Relaxed surfaces of Gd2Si2O7 (Fd-3m)

Miller indices refer to the conventional cell with roughly a = 9.7 Å. A slab's termination, or an adsorbate's site, needn't be the most stable one. Unless it was free, the lattice is the bulk crystal's, which may come from another functional.

A (110) slab (12 Gd, 42 O and 12 Si atoms), relaxed in r2SCAN:
66
Lattice="6.8657 0 0 0 9.7095 0 0 0 26.4602" pbc="T T F"
O 3.836 8.12 7.803
O 6.46 8.115 7.801
Gd 1.715 6.881 8.021
Si 5.148 7.213 8.425
O 3.847 5.874 8.637
O 6.455 5.871 8.638
O 5.148 1.285 9.444
Gd 3.443 0.02 9.563
Gd 6.853 0.021 9.566
O 1.714 8.333 9.557
O 1.716 1.557 9.834
O 1.72 5.471 9.807
O 5.149 7.923 9.97
O 5.148 4.358 10.133
Si 3.542 5.042 10.082
Si 6.754 5.04 10.083
O 0.404 3.656 11.01
O 3.028 3.655 11.01
Gd 5.148 2.395 11.342
O 3.774 6.196 11.288
O 6.525 6.196 11.288
Si 1.717 2.352 11.406
Gd 1.717 7.498 11.558
Si 5.149 7.473 11.652
O 0.363 1.305 11.911
O 3.07 1.305 11.911
O 3.817 8.639 11.908
O 6.482 8.639 11.908
Si 3.456 0.156 13.23
Si 6.842 0.156 13.23
O 5.149 0.74 13.229
O 1.716 3.166 13.238
O 5.149 3.573 13.23
Gd 0.037 4.791 13.234
Gd 3.395 4.79 13.233
O 1.716 6.15 13.231
O 5.149 6.79 13.231
O 1.717 9.178 13.23
O 0.362 1.306 14.548
O 3.071 1.306 14.548
O 3.817 8.64 14.552
O 6.482 8.64 14.551
Si 5.15 7.474 14.81
Gd 1.716 7.499 14.903
Si 1.716 2.356 15.047
Gd 5.15 2.397 15.122
O 3.774 6.197 15.174
O 6.525 6.198 15.174
O 0.403 3.658 15.453
O 3.031 3.658 15.453
O 5.15 4.36 16.33
Si 3.544 5.043 16.381
Si 6.756 5.044 16.381
O 5.15 7.925 16.491
O 1.717 1.559 16.622
O 1.715 5.473 16.655
Gd 3.444 0.024 16.893
Gd 6.856 0.024 16.897
O 1.718 8.335 16.904
O 5.151 1.287 17.017
O 3.844 5.874 17.825
O 6.453 5.876 17.825
Si 5.15 7.216 18.036
Gd 1.717 6.885 18.442
O 3.838 8.12 18.658
O 6.463 8.121 18.659

A (331) slab (20 Gd, 70 O and 20 Si atoms), relaxed in r2SCAN with the first 45 atoms held:
110
Lattice="6.8657 0 0 3.4328 14.9634 0 0 0 28.3922" pbc="T T F"
O 5.149 14.57 11.969
O 3.042 4.636 12.145
O 7.257 4.636 12.145
O 8.582 14.032 12.095
O 5.149 11.669 12.652
Si 1.716 3.544 12.804
Gd 5.149 3.544 12.804
Si 3.433 11.026 12.804
Si 6.866 11.026 12.804
O 8.582 10.382 12.956
O 3.042 2.452 13.463
O 7.257 2.452 13.463
O 5.149 8.02 13.512
O 1.716 7.482 13.639
O 3.042 12.511 13.816
O 7.257 12.511 13.816
Gd 3.433 6.3 13.918
Gd 6.866 6.3 13.918
Gd 5.149 13.782 13.918
Si 8.582 13.782 13.918
O 3.824 0.09 14.02
O 6.475 0.09 14.02
O 5.149 5.119 14.196
O 1.716 4.581 14.323
O 3.824 10.148 14.373
O 6.475 10.148 14.373
O 5.149 2.218 14.88
Si 3.433 1.575 15.031
Si 6.866 1.575 15.031
Si 5.149 9.057 15.031
Gd 8.582 9.057 15.031
O 1.716 0.932 15.183
O 3.824 7.965 15.69
O 6.475 7.965 15.69
O 8.582 13.533 15.74
O 5.149 12.995 15.867
O 3.042 3.061 16.043
O 7.257 3.061 16.043
Si 1.716 4.332 16.145
Gd 5.149 4.332 16.145
Gd 3.433 11.813 16.145
Gd 6.866 11.813 16.145
O 3.042 5.602 16.247
O 7.257 5.602 16.247
O 8.582 10.632 16.424
O 6.719 8.396 7.841
O 4.093 7.572 7.9
Gd 2.016 6.906 8.425
Si 5.529 7.615 8.615
O 5.223 11.448 8.845
Gd 7.011 10.347 9.137
O 6.321 6.255 9.191
O 8.633 11.848 9.198
O 3.31 5.341 9.286
O 8.803 8.858 9.484
Gd 3.472 10.449 9.546
O 5.245 8.583 9.99
O 7.234 14.036 10.032
O 9.993 13.997 10.058
Gd 5.268 13.003 10.437
O 1.458 6.277 10.587
Si 8.6 13.049 10.558
Si 3.622 5.52 10.822
Si 6.729 5.773 10.807
O 5.211 5.013 11.017
O 5.149 2.124 11.206
O 3.075 11.819 11.317
O 7.246 11.819 11.284
O 1.722 2.478 11.398
Gd 6.829 0.821 11.461
Gd 3.435 0.888 11.469
O 3.779 7.045 11.591
Gd 8.533 8.371 11.568
Si 5.163 8.405 11.74
O 6.392 7.118 11.763
O 3.823 9.526 11.848
O 6.483 9.544 11.895
O 5.09 10.009 16.524
O 6.5 0.673 16.61
O 3.788 0.758 16.602
Si 8.522 14.751 17.044
Si 3.528 7.107 17.066
Si 6.726 7.055 17.057
Gd 5.162 14.664 17.24
O 5.123 6.405 17.261
O 1.757 7.565 17.269
O 7.55 13.559 17.842
O 1.702 3.999 17.917
O 3.418 13.229 18.068
O 3.864 8.39 18.24
Si 5.169 9.554 18.152
Gd 6.91 2.489 18.293
O 5.158 3.658 18.307
O 6.472 8.234 18.262
Gd 3.363 2.551 18.479
Gd 8.435 9.553 18.522
O 6.43 10.578 18.535
O 5.216 0.69 18.629
O 3.86 10.729 18.82
O 1.646 1.029 18.958
Si 3.366 12.236 19.381
Si 7.405 13.019 19.401
O 8.545 11.803 19.479
O 5.82 13.094 19.491
Si 5.014 0.622 20.3
O 3.776 1.597 20.609
O 7.89 14.058 20.571
O 3.686 12.929 20.771
Gd 4.955 14.757 20.78
O 6.469 0.932 20.901
